Relaxed structures from a DFT study of an adlayer of SiF on Rh(111)

They can include metastable forms and reference structures, such as a clean host or a free molecule. Learned potentials proposed many of the starting structures, and made any amorphous part.

A slab (F13Rh64Si13), relaxed in rev-vdW-DF2 with the first 32 atoms held:
90
Lattice="10.7803 0 0 -5.3901 9.336 0 0 0 25" pbc="T T F"
Rh 0 1.556 6
Rh 2.695 1.556 6
Rh 5.39 1.556 6
Rh 8.085 1.556 6
Rh -1.347 3.89 6
Rh 1.347 3.89 6
Rh 4.043 3.89 6
Rh 6.738 3.89 6
Rh -2.695 6.224 6
Rh 0 6.224 6
Rh 2.695 6.224 6
Rh 5.39 6.224 6
Rh -4.043 8.558 6
Rh -1.348 8.558 6
Rh 1.348 8.558 6
Rh 4.043 8.558 6
Rh 1.347 0.778 8.2
Rh 4.043 0.778 8.2
Rh 6.738 0.778 8.2
Rh 9.433 0.778 8.2
Rh 0 3.112 8.2
Rh 2.695 3.112 8.2
Rh 5.39 3.112 8.2
Rh 8.085 3.112 8.2
Rh -1.347 5.446 8.2
Rh 1.347 5.446 8.2
Rh 4.043 5.446 8.2
Rh 6.738 5.446 8.2
Rh -2.695 7.78 8.2
Rh 0 7.78 8.2
Rh 2.695 7.78 8.2
Rh 5.39 7.78 8.2
Rh -1.343 2.33 10.325
Rh -4.042 7.001 10.326
Rh 1.354 7 10.325
Rh 2.716 0.005 10.381
Rh 5.379 0.005 10.381
Rh 8.085 0 10.363
Rh 1.368 2.343 10.382
Rh 4.048 2.331 10.427
Rh 6.728 2.342 10.381
Rh 2.697 4.646 10.382
Rh 5.396 4.648 10.382
Rh 0.005 4.665 10.367
Rh 8.084 4.662 10.362
Rh -1.343 7.006 10.362
Rh 4.046 6.998 10.356
Rh -5.385 9.335 10.356
Rh -0.031 1.541 12.572
Rh 8.126 1.544 12.577
Rh -1.34 3.866 12.587
Rh -2.707 6.231 12.583
Rh 0.024 6.229 12.587
Rh 2.693 6.258 12.572
Rh 5.402 6.258 12.576
Rh -4.066 8.531 12.576
Rh 1.378 8.528 12.578
Rh 2.661 1.533 12.801
Rh 5.43 1.533 12.792
Rh 1.314 3.909 12.839
Rh 4.045 3.931 12.801
Rh 6.784 3.914 12.832
Rh -1.346 8.506 12.831
Rh 4.048 8.555 12.876
Si 9.436 0.982 14.354
Si 1.113 2.236 14.376
Si 6.97 2.237 14.369
Si 4.048 2.331 14.409
Si -2.533 4.759 14.442
Si -0.157 4.758 14.445
Si 2.662 4.922 14.376
Si 5.429 4.913 14.373
Si -1.345 6.816 14.442
Si 2.52 7.674 14.354
Si 5.575 7.674 14.355
Si -2.889 9.18 14.373
Si 0.199 9.183 14.369
F 9.433 0.983 15.955
F 1.163 2.2 15.971
F 6.926 2.204 15.965
F 4.041 2.335 16.002
F 0.143 4.583 16.027
F 7.941 4.588 16.023
F 2.718 4.894 15.971
F 5.371 4.893 15.968
F -1.351 7.166 16.024
F 2.515 7.679 15.955
F 5.58 7.671 15.957
F -2.899 9.24 15.968
F 0.207 9.237 15.965

A slab (F13Rh64Si13), relaxed in rev-vdW-DF2 with the first 32 atoms held:
90
Lattice="10.7803 0 0 -5.3901 9.336 0 0 0 25" pbc="T T F"
Rh 0 1.556 6
Rh 2.695 1.556 6
Rh 5.39 1.556 6
Rh 8.085 1.556 6
Rh -1.347 3.89 6
Rh 1.347 3.89 6
Rh 4.043 3.89 6
Rh 6.738 3.89 6
Rh -2.695 6.224 6
Rh 0 6.224 6
Rh 2.695 6.224 6
Rh 5.39 6.224 6
Rh -4.043 8.558 6
Rh -1.348 8.558 6
Rh 1.348 8.558 6
Rh 4.043 8.558 6
Rh 1.347 0.778 8.2
Rh 4.043 0.778 8.2
Rh 6.738 0.778 8.2
Rh 9.433 0.778 8.2
Rh 0 3.112 8.2
Rh 2.695 3.112 8.2
Rh 5.39 3.112 8.2
Rh 8.085 3.112 8.2
Rh -1.347 5.446 8.2
Rh 1.347 5.446 8.2
Rh 4.043 5.446 8.2
Rh 6.738 5.446 8.2
Rh -2.695 7.78 8.2
Rh 0 7.78 8.2
Rh 2.695 7.78 8.2
Rh 5.39 7.78 8.2
Rh 2.696 0 10.344
Rh -4.042 7.001 10.344
Rh -5.388 9.335 10.342
Rh -1.341 2.335 10.367
Rh 1.348 2.346 10.377
Rh 4.036 2.334 10.37
Rh 6.737 2.334 10.373
Rh -2.689 4.674 10.368
Rh 0.013 4.675 10.389
Rh 2.687 4.673 10.389
Rh 5.387 4.674 10.37
Rh -1.336 6.996 10.378
Rh 1.348 6.987 10.389
Rh 4.032 6.996 10.377
Rh -0.002 9.328 10.368
Rh 2.698 9.33 10.367
Rh -4.038 8.555 12.465
Rh -0.021 1.524 12.645
Rh -1.387 3.858 12.602
Rh 4.091 3.862 12.597
Rh -2.726 6.214 12.647
Rh -1.354 8.59 12.647
Rh 1.356 8.608 12.602
Rh 4.061 8.592 12.645
Rh 2.722 1.521 12.653
Rh 5.376 1.542 12.71
Rh 8.108 1.543 12.714
Rh 6.743 3.91 12.71
Rh 5.434 6.218 12.653
Rh 1.35 3.846 12.794
Rh -0.027 6.24 12.799
Rh 2.735 6.244 12.794
Si 2.872 4.566 14.347
Si 6.741 0.706 14.366
Si 1.347 2.097 14.376
Si 5.331 3.146 14.362
Si 8.149 3.145 14.366
Si -0.172 4.565 14.351
Si -1.548 7.118 14.375
Si 4.248 7.121 14.376
Si 1.351 7.203 14.351
Si 3.181 0.273 14.577
Si 10.311 0.271 14.574
Si 6.745 6.445 14.577
Si -4.034 8.553 15.638
F 4.086 0.803 15.818
F 9.399 0.796 15.814
F 6.738 5.395 15.817
F 5.23 3.204 15.949
F -0.141 4.581 15.942
F 2.844 4.582 15.938
F 1.353 7.169 15.942
F 6.741 0.592 15.954
F 1.354 2.327 15.973
F 8.247 3.201 15.954
F -1.347 7.003 15.973
F 4.053 7 15.973
F -4.036 8.554 17.245

A slab (F14Rh64Si14), relaxed in rev-vdW-DF2 with the first 32 atoms held:
92
Lattice="10.7803 0 0 -5.3901 9.336 0 0 0 25" pbc="T T F"
Rh 0 1.556 6
Rh 2.695 1.556 6
Rh 5.39 1.556 6
Rh 8.085 1.556 6
Rh -1.347 3.89 6
Rh 1.347 3.89 6
Rh 4.043 3.89 6
Rh 6.738 3.89 6
Rh -2.695 6.224 6
Rh 0 6.224 6
Rh 2.695 6.224 6
Rh 5.39 6.224 6
Rh -4.043 8.558 6
Rh -1.348 8.558 6
Rh 1.348 8.558 6
Rh 4.043 8.558 6
Rh 1.347 0.778 8.2
Rh 4.043 0.778 8.2
Rh 6.738 0.778 8.2
Rh 9.433 0.778 8.2
Rh 0 3.112 8.2
Rh 2.695 3.112 8.2
Rh 5.39 3.112 8.2
Rh 8.085 3.112 8.2
Rh -1.347 5.446 8.2
Rh 1.347 5.446 8.2
Rh 4.043 5.446 8.2
Rh 6.738 5.446 8.2
Rh -2.695 7.78 8.2
Rh 0 7.78 8.2
Rh 2.695 7.78 8.2
Rh 5.39 7.78 8.2
Rh 1.35 6.998 10.339
Rh 4.044 7.012 10.347
Rh 6.739 6.996 10.34
Rh 8.098 0.007 10.366
Rh 10.771 0.005 10.365
Rh -1.344 2.336 10.385
Rh 1.345 2.341 10.39
Rh 4.045 2.325 10.353
Rh 6.75 2.342 10.388
Rh 0.005 4.65 10.386
Rh 8.085 4.649 10.384
Rh 2.696 4.662 10.368
Rh 5.395 4.664 10.372
Rh -1.345 6.997 10.373
Rh -2.69 9.333 10.377
Rh -0.002 9.333 10.367
Rh 2.713 1.541 12.65
Rh 5.377 1.539 12.63
Rh 4.05 3.9 12.568
Rh -2.703 6.234 12.599
Rh 0.021 6.232 12.607
Rh 5.396 6.25 12.585
Rh 2.699 6.252 12.578
Rh -4.001 8.538 12.588
Rh 1.318 8.542 12.592
Rh 0.07 1.591 12.656
Rh 8.02 1.588 12.677
Rh -1.343 3.91 12.783
Rh 4.048 8.613 12.763
Rh 1.419 3.906 12.879
Rh 6.681 3.903 12.873
Rh -1.34 8.566 12.891
Si 0.25 0.044 14.313
Si 7.854 0.033 14.323
Si 9.443 2.232 14.334
Si -2.712 4.849 14.39
Si 0.02 4.845 14.393
Si 4.05 7.011 14.354
Si -2.871 7.647 14.356
Si 0.188 7.65 14.359
Si 4.052 0.983 14.504
Si 2.851 4.918 14.535
Si 5.245 4.907 14.534
Si 5.973 2.545 14.614
Si 2.135 2.555 14.628
F 9.44 2.248 15.926
Si 4.054 3.266 15.891
F 2.137 5.539 15.886
F 5.954 5.546 15.879
F 4.05 7.355 15.926
F -2.911 7.562 15.945
F 0.23 7.565 15.947
F -5.049 9.272 15.9
F 2.372 9.268 15.909
F 4.047 0.384 16.023
F 1.286 2.273 15.975
F 6.809 2.265 15.97
F -2.572 4.715 15.967
F -0.124 4.721 15.97
F 4.059 3.211 17.483

A slab (F14Rh64Si14), relaxed in rev-vdW-DF2 with the first 32 atoms held:
92
Lattice="10.7803 0 0 -5.3901 9.336 0 0 0 25" pbc="T T F"
Rh 0 1.556 6
Rh 2.695 1.556 6
Rh 5.39 1.556 6
Rh 8.085 1.556 6
Rh -1.347 3.89 6
Rh 1.347 3.89 6
Rh 4.043 3.89 6
Rh 6.738 3.89 6
Rh -2.695 6.224 6
Rh 0 6.224 6
Rh 2.695 6.224 6
Rh 5.39 6.224 6
Rh -4.043 8.558 6
Rh -1.348 8.558 6
Rh 1.348 8.558 6
Rh 4.043 8.558 6
Rh 1.347 0.778 8.2
Rh 4.043 0.778 8.2
Rh 6.738 0.778 8.2
Rh 9.433 0.778 8.2
Rh 0 3.112 8.2
Rh 2.695 3.112 8.2
Rh 5.39 3.112 8.2
Rh 8.085 3.112 8.2
Rh -1.347 5.446 8.2
Rh 1.347 5.446 8.2
Rh 4.043 5.446 8.2
Rh 6.738 5.446 8.2
Rh -2.695 7.78 8.2
Rh 0 7.78 8.2
Rh 2.695 7.78 8.2
Rh 5.39 7.78 8.2
Rh 5.386 0.001 10.315
Rh 6.751 2.313 10.338
Rh -2.67 4.667 10.338
Rh -1.351 7.005 10.315
Rh 1.355 6.998 10.319
Rh 2.675 0.012 10.371
Rh 8.105 0.009 10.372
Rh -1.343 2.332 10.427
Rh 1.351 2.333 10.416
Rh 4.037 2.332 10.376
Rh 0.002 4.646 10.371
Rh 2.695 4.661 10.363
Rh 5.389 4.669 10.363
Rh -4.044 7.008 10.376
Rh 4.048 7.006 10.363
Rh -5.387 9.333 10.417
Rh 6.745 3.886 12.496
Rh 5.402 1.526 12.551
Rh -2.663 6.229 12.551
Rh -0.014 6.279 12.554
Rh 2.64 6.255 12.557
Rh -1.315 8.539 12.556
Rh 1.294 8.542 12.555
Rh -0.013 1.563 12.774
Rh 2.761 1.55 12.806
Rh 1.337 3.938 12.771
Rh 4.077 3.908 12.757
Rh 5.392 6.185 12.757
Rh -4.004 8.503 12.806
Rh 3.996 8.543 12.771
Rh 8.01 1.563 12.86
Rh -1.392 3.951 12.86
Si -0.019 7.791 14.278
Si 1.387 2.349 14.403
Si 4.27 2.325 14.448
Si 2.702 4.825 14.386
Si -0.003 4.995 14.363
Si -3.921 6.809 14.449
Si 3.911 6.917 14.386
Si -2.446 9.192 14.36
Si 2.411 9.174 14.363
Si 5.398 9.293 14.403
Si 6.569 2.368 14.51
Si 9.398 2.354 14.455
Si 7.971 4.796 14.51
Si 5.584 4.556 14.563
F -0.023 7.793 15.878
F 10.752 0.009 15.993
F 3.922 2.232 16.019
F -1.303 2.306 16.04
F 1.324 2.354 15.993
F 2.596 4.675 15.979
F 0.07 5.036 15.953
F 3.988 7.083 15.979
F -4.012 7.158 16.019
F 2.412 9.091 15.953
F -2.408 9.171 15.953
F 6.87 2.086 16.082
F -2.415 4.672 16.081
F 5.191 4.782 16.121

A slab (F14Rh64Si14), relaxed in rev-vdW-DF2 with the first 32 atoms held:
92
Lattice="10.7803 0 0 -5.3901 9.336 0 0 0 25" pbc="T T F"
Rh 0 1.556 6
Rh 2.695 1.556 6
Rh 5.39 1.556 6
Rh 8.085 1.556 6
Rh -1.347 3.89 6
Rh 1.347 3.89 6
Rh 4.043 3.89 6
Rh 6.738 3.89 6
Rh -2.695 6.224 6
Rh 0 6.224 6
Rh 2.695 6.224 6
Rh 5.39 6.224 6
Rh -4.043 8.558 6
Rh -1.348 8.558 6
Rh 1.348 8.558 6
Rh 4.043 8.558 6
Rh 1.347 0.778 8.2
Rh 4.043 0.778 8.2
Rh 6.738 0.778 8.2
Rh 9.433 0.778 8.2
Rh 0 3.112 8.2
Rh 2.695 3.112 8.2
Rh 5.39 3.112 8.2
Rh 8.085 3.112 8.2
Rh -1.347 5.446 8.2
Rh 1.347 5.446 8.2
Rh 4.043 5.446 8.2
Rh 6.738 5.446 8.2
Rh -2.695 7.78 8.2
Rh 0 7.78 8.2
Rh 2.695 7.78 8.2
Rh 5.39 7.78 8.2
Rh -1.34 2.346 10.346
Rh 1.346 2.346 10.346
Rh 4.037 2.332 10.345
Rh 6.744 2.331 10.339
Rh 5.389 4.673 10.347
Rh -4.024 6.998 10.347
Rh 4.031 6.997 10.345
Rh -5.387 9.334 10.292
Rh -2.683 9.322 10.348
Rh 2.688 9.323 10.346
Rh -2.68 4.672 10.396
Rh 0.004 4.669 10.425
Rh 2.689 4.672 10.4
Rh -1.34 6.998 10.427
Rh 1.349 6.998 10.426
Rh 0.004 9.32 10.394
Rh 0 1.528 12.547
Rh 2.668 1.534 12.514
Rh 8.112 1.54 12.533
Rh 5.394 6.26 12.511
Rh 4.067 8.573 12.547
Rh 5.389 1.565 12.64
Rh -4.066 8.572 12.556
Rh 4.053 3.884 12.69
Rh 6.727 3.887 12.652
Rh 0.004 6.221 12.799
Rh -1.377 3.823 12.865
Rh 1.377 3.821 12.872
Rh -2.765 6.227 12.867
Rh 2.768 6.232 12.873
Rh -1.384 8.616 12.868
Rh 1.391 8.617 12.866
Si -0.001 0.001 14.251
Si 0.002 2.779 14.395
Si -2.975 7.942 14.394
Si 2.985 7.944 14.395
Si 3.963 0.969 14.483
Si 6.82 0.977 14.481
Si 2.821 2.916 14.481
Si 7.952 2.939 14.479
Si -1.374 5.425 14.455
Si 1.384 5.423 14.46
Si 4.272 5.435 14.481
Si 6.529 5.425 14.483
Si 0.006 7.812 14.456
Si 5.405 3.094 14.613
F -5.388 9.334 15.853
F 4.038 0.561 16.047
F 6.786 0.577 16.047
F 0.006 2.705 15.983
F 2.52 3.185 16.045
F 8.279 3.173 16.044
F -1.294 5.461 16.04
F 1.314 5.46 16.044
F 3.883 5.551 16.044
F 6.921 5.554 16.047
F 0.02 7.724 16.041
F -3.047 7.981 15.983
F 3.054 7.974 15.983
F 5.373 3.133 16.242

A slab (F14Rh64Si14), relaxed in rev-vdW-DF2 with the first 32 atoms held:
92
Lattice="10.7803 0 0 -5.3901 9.336 0 0 0 25" pbc="T T F"
Rh 0 1.556 6
Rh 2.695 1.556 6
Rh 5.39 1.556 6
Rh 8.085 1.556 6
Rh -1.347 3.89 6
Rh 1.347 3.89 6
Rh 4.043 3.89 6
Rh 6.738 3.89 6
Rh -2.695 6.224 6
Rh 0 6.224 6
Rh 2.695 6.224 6
Rh 5.39 6.224 6
Rh -4.043 8.558 6
Rh -1.348 8.558 6
Rh 1.348 8.558 6
Rh 4.043 8.558 6
Rh 1.347 0.778 8.2
Rh 4.043 0.778 8.2
Rh 6.738 0.778 8.2
Rh 9.433 0.778 8.2
Rh 0 3.112 8.2
Rh 2.695 3.112 8.2
Rh 5.39 3.112 8.2
Rh 8.085 3.112 8.2
Rh -1.347 5.446 8.2
Rh 1.347 5.446 8.2
Rh 4.043 5.446 8.2
Rh 6.738 5.446 8.2
Rh -2.695 7.78 8.2
Rh 0 7.78 8.2
Rh 2.695 7.78 8.2
Rh 5.39 7.78 8.2
Rh 2.695 0 10.307
Rh 0.01 4.663 10.339
Rh 5.39 4.668 10.307
Rh 2.705 9.33 10.339
Rh 0.004 0.006 10.377
Rh 5.397 0.011 10.373
Rh -1.333 2.325 10.392
Rh 1.344 2.328 10.378
Rh 4.048 2.331 10.366
Rh 6.732 2.322 10.373
Rh -2.688 4.679 10.373
Rh 2.699 4.674 10.378
Rh -4.037 6.999 10.366
Rh -1.353 6.99 10.373
Rh 1.362 6.993 10.392
Rh 4.04 6.995 10.378
Rh 6.693 3.916 12.542
Rh -1.392 8.584 12.543
Rh 2.726 1.496 12.572
Rh 8.069 1.571 12.65
Rh -1.369 3.897 12.649
Rh 4.111 3.892 12.573
Rh 5.424 6.164 12.572
Rh -3.975 8.562 12.572
Rh 1.328 8.564 12.65
Rh 1.416 3.852 12.653
Rh -0.015 6.238 12.65
Rh 4.11 8.518 12.653
Rh 0.017 1.547 12.931
Rh 5.381 1.56 12.942
Rh -2.703 6.23 12.942
Rh 2.716 6.212 12.934
Si 0.045 4.64 14.268
Si 2.742 9.31 14.269
Si 1.576 2.269 14.462
Si 3.924 2.397 14.482
Si 9.264 2.432 14.477
Si 6.774 2.536 14.484
Si 2.869 4.498 14.464
Si 7.926 4.535 14.484
Si 4.278 6.935 14.464
Si 1.187 7.096 14.476
Si 6.625 7.076 14.482
Si -1.305 7.202 14.485
Si -5.221 9.172 14.461
Si -0.154 9.2 14.485
F 0.012 4.658 15.866
F 2.708 9.329 15.866
F 0.072 0.061 16.047
F 1.333 2.239 16.047
F 2.773 4.724 16.05
F 5.342 0.113 16.067
F -1.277 2.293 16.053
F 4.12 2.27 16.075
F 6.602 2.329 16.067
F 8.012 4.789 16.067
F 4.035 6.903 16.05
F -3.942 6.977 16.075
F -1.464 6.98 16.067
F 1.423 6.959 16.052

A slab (F16Rh64Si16), relaxed in rev-vdW-DF2 with the first 32 atoms held:
96
Lattice="10.7803 0 0 -5.3901 9.336 0 0 0 25" pbc="T T F"
Rh 0 1.556 6
Rh 2.695 1.556 6
Rh 5.39 1.556 6
Rh 8.085 1.556 6
Rh -1.347 3.89 6
Rh 1.347 3.89 6
Rh 4.043 3.89 6
Rh 6.738 3.89 6
Rh -2.695 6.224 6
Rh 0 6.224 6
Rh 2.695 6.224 6
Rh 5.39 6.224 6
Rh -4.043 8.558 6
Rh -1.348 8.558 6
Rh 1.348 8.558 6
Rh 4.043 8.558 6
Rh 1.347 0.778 8.2
Rh 4.043 0.778 8.2
Rh 6.738 0.778 8.2
Rh 9.433 0.778 8.2
Rh 0 3.112 8.2
Rh 2.695 3.112 8.2
Rh 5.39 3.112 8.2
Rh 8.085 3.112 8.2
Rh -1.347 5.446 8.2
Rh 1.347 5.446 8.2
Rh 4.043 5.446 8.2
Rh 6.738 5.446 8.2
Rh -2.695 7.78 8.2
Rh 0 7.78 8.2
Rh 2.695 7.78 8.2
Rh 5.39 7.78 8.2
Rh 4.043 2.346 10.348
Rh -0.001 0.008 10.386
Rh 2.685 0 10.354
Rh 1.356 2.333 10.37
Rh 6.749 2.336 10.363
Rh 9.422 2.335 10.376
Rh -0.008 4.644 10.359
Rh -2.689 4.663 10.384
Rh 2.705 4.693 10.366
Rh 5.406 4.665 10.381
Rh -4.04 7.005 10.375
Rh -1.348 6.98 10.357
Rh 1.356 7.002 10.396
Rh 4.06 6.995 10.404
Rh 0.002 9.329 10.373
Rh 2.704 9.314 10.381
Rh 1.389 3.937 12.547
Si 1.292 8.545 12.494
Rh 8.049 1.422 12.643
Rh 5.382 1.518 12.572
Rh -0.046 1.643 12.596
Rh 2.666 1.588 12.647
Rh 3.999 3.925 12.627
Rh 0.024 6.185 12.591
Rh -1.305 8.545 12.572
Rh 6.805 3.838 12.678
Rh -2.65 6.217 12.664
Rh 5.37 6.249 12.653
Rh -4.083 8.625 12.666
Rh 4.064 8.589 12.716
Rh 2.661 6.359 12.806
Si -0.161 3.329 14.122
Si -2.285 4.449 14.09
Si 2.723 0.031 14.314
Si 4.005 2.364 14.315
Si 5.32 4.687 14.304
Si -4.071 7.056 14.311
F 0.954 8.561 14.298
Si 6.694 2.2 14.376
Si -1.136 7.093 14.373
Si 9.909 0.715 14.542
Si 1.723 5.178 14.553
Si 3.345 7.583 14.713
Rh 7.821 0.53 15.47
Rh -0.34 5.22 15.538
F 0.206 0.452 15.735
F 7.948 4.521 15.664
F 2.707 4.717 15.762
F 4.434 7.004 15.782
F 2.822 0.035 15.909
F 3.904 2.359 15.909
F 5.389 4.625 15.893
F -3.843 7.013 15.89
Si 2.146 8.203 17.025
Si 8.433 1.899 17.28
Si -0.576 3.561 17.331
Si 0.388 6.551 17.357
F 0.815 2.817 17.607
F 7.126 2.695 17.775
F -0.831 7.346 18.028
F 3.2 7.804 18.152
F 1.18 5.791 18.528
F 8.94 1.096 18.584
F -1.042 4.27 18.699

A slab (F16Rh64Si16), relaxed in rev-vdW-DF2 with the first 32 atoms held:
96
Lattice="10.7803 0 0 -5.3901 9.336 0 0 0 25" pbc="T T F"
Rh 0 1.556 6
Rh 2.695 1.556 6
Rh 5.39 1.556 6
Rh 8.085 1.556 6
Rh -1.347 3.89 6
Rh 1.347 3.89 6
Rh 4.043 3.89 6
Rh 6.738 3.89 6
Rh -2.695 6.224 6
Rh 0 6.224 6
Rh 2.695 6.224 6
Rh 5.39 6.224 6
Rh -4.043 8.558 6
Rh -1.348 8.558 6
Rh 1.348 8.558 6
Rh 4.043 8.558 6
Rh 1.347 0.778 8.2
Rh 4.043 0.778 8.2
Rh 6.738 0.778 8.2
Rh 9.433 0.778 8.2
Rh 0 3.112 8.2
Rh 2.695 3.112 8.2
Rh 5.39 3.112 8.2
Rh 8.085 3.112 8.2
Rh -1.347 5.446 8.2
Rh 1.347 5.446 8.2
Rh 4.043 5.446 8.2
Rh 6.738 5.446 8.2
Rh -2.695 7.78 8.2
Rh 0 7.78 8.2
Rh 2.695 7.78 8.2
Rh 5.39 7.78 8.2
Rh 1.33 2.327 10.341
Rh 6.756 2.321 10.339
Rh 4.051 2.356 10.307
Rh 2.714 4.651 10.313
Rh 5.37 4.659 10.307
Rh 4.045 7.021 10.339
Rh 8.087 0.001 10.412
Rh 10.777 0 10.413
Rh -1.346 2.332 10.41
Rh -2.666 4.671 10.366
Rh -0.001 4.669 10.406
Rh -4.039 7.006 10.41
Rh -1.348 7.002 10.419
Rh 1.33 7.027 10.363
Rh -2.707 9.31 10.368
Rh 0.001 9.334 10.405
Rh 2.742 1.595 12.415
Rh 6.691 3.911 12.417
Rh 2.695 6.173 12.416
Rh 5.332 1.681 12.56
Rh 1.482 3.884 12.568
Rh 5.303 6.098 12.558
Rh 0.069 1.583 12.771
Rh 8.03 1.596 12.762
Rh -2.756 6.167 12.773
Rh 0.075 6.204 12.769
Rh 4.037 8.483 12.775
Rh -1.37 8.639 12.775
Rh -1.319 3.928 12.911
Rh -4.022 8.511 12.911
Rh 1.298 8.563 12.914
Rh 4.038 3.887 14.142
Si -1.351 7.004 14.333
Si 1.861 2.488 14.366
Si 6.337 2.705 14.365
Si 3.917 6.482 14.363
Si 8.112 0.01 14.461
Si 10.763 0.021 14.463
Si 2.739 0.251 14.535
Si 5.234 0.317 14.5
Si 9.42 2.305 14.458
Si 0.341 4.648 14.498
Si 7.841 4.583 14.533
Si 6.537 6.712 14.495
Si 1.535 6.838 14.532
Si 3.972 2.053 15.58
Si 5.662 4.749 15.578
Si 2.485 4.871 15.575
F 6.681 2.155 15.904
F 1.219 2.483 15.906
F -1.351 7.003 15.913
F 4.221 7.041 15.907
F 9.375 2.316 16.048
F -0.189 4.641 16.029
F -3.977 7.178 16.024
F 0.118 9.186 16.028
F 2.74 9.297 16.05
F 0.009 0.061 16.052
F -2.509 4.702 16.099
F 1.223 7.147 16.101
F -2.762 9.155 16.102
F 3.978 2.206 17.161
F 5.526 4.686 17.158
F 2.61 4.787 17.156

A slab (F16Rh64Si16), relaxed in rev-vdW-DF2 with the first 32 atoms held:
96
Lattice="10.7803 0 0 -5.3901 9.336 0 0 0 25" pbc="T T F"
Rh 0 1.556 6
Rh 2.695 1.556 6
Rh 5.39 1.556 6
Rh 8.085 1.556 6
Rh -1.347 3.89 6
Rh 1.347 3.89 6
Rh 4.043 3.89 6
Rh 6.738 3.89 6
Rh -2.695 6.224 6
Rh 0 6.224 6
Rh 2.695 6.224 6
Rh 5.39 6.224 6
Rh -4.043 8.558 6
Rh -1.348 8.558 6
Rh 1.348 8.558 6
Rh 4.043 8.558 6
Rh 1.347 0.778 8.2
Rh 4.043 0.778 8.2
Rh 6.738 0.778 8.2
Rh 9.433 0.778 8.2
Rh 0 3.112 8.2
Rh 2.695 3.112 8.2
Rh 5.39 3.112 8.2
Rh 8.085 3.112 8.2
Rh -1.347 5.446 8.2
Rh 1.347 5.446 8.2
Rh 4.043 5.446 8.2
Rh 6.738 5.446 8.2
Rh -2.695 7.78 8.2
Rh 0 7.78 8.2
Rh 2.695 7.78 8.2
Rh 5.39 7.78 8.2
Rh 5.389 0.002 10.325
Rh 0.003 4.687 10.33
Rh 2.704 4.663 10.325
Rh 8.082 4.668 10.324
Rh -1.329 6.991 10.338
Rh 1.333 6.989 10.331
Rh 2.69 0.012 10.367
Rh 8.086 0.011 10.376
Rh 10.773 0.005 10.371
Rh 1.358 2.329 10.382
Rh 4.041 2.329 10.438
Rh 6.741 2.332 10.441
Rh 9.423 2.328 10.377
Rh 5.394 4.673 10.438
Rh 4.053 6.996 10.38
Rh 6.725 7.001 10.366
Rh -1.32 3.923 12.497
Rh 1.333 3.906 12.511
Rh -2.682 6.242 12.506
Rh 2.678 6.23 12.51
Rh -1.356 8.535 12.507
Rh 1.336 8.518 12.499
Rh -4.025 8.548 12.62
Rh -0.001 1.6 12.685
Rh 4.007 8.539 12.676
Rh 5.399 1.483 12.805
Rh 3.993 3.919 12.791
Rh 6.804 3.918 12.806
Rh 2.686 1.54 13.014
Rh 8.099 1.547 13.012
Rh 5.399 6.24 13.014
Rh 0.049 6.188 14.104
Si 5.396 3.107 14.369
Si 0.002 3.747 14.377
Si -2.047 7.404 14.386
Si 2.136 7.452 14.379
Si 1.216 0.675 14.536
Si 9.584 0.689 14.536
Si 5.411 7.945 14.536
Si 4.146 0.477 14.558
Si 6.654 0.491 14.564
Si 2.521 3.314 14.564
Si 8.288 3.325 14.566
Si 3.779 5.496 14.563
Si 7.047 5.506 14.56
Si -1.575 5.277 15.593
Si 1.635 5.277 15.588
Si 0.03 8.056 15.593
F 0.029 2.974 15.849
F 2.834 7.83 15.84
F -2.823 7.853 15.788
F 5.405 3.101 15.948
F 1.419 0.818 16.117
F 9.38 0.813 16.118
F 3.958 0.895 16.113
F 6.837 0.92 16.118
F 2.811 2.938 16.115
F 8.005 2.952 16.119
F 4.249 5.431 16.115
F 6.591 5.458 16.116
F 5.392 7.697 16.117
F -1.404 5.377 17.169
F 1.463 5.376 17.164
F 0.029 7.859 17.169
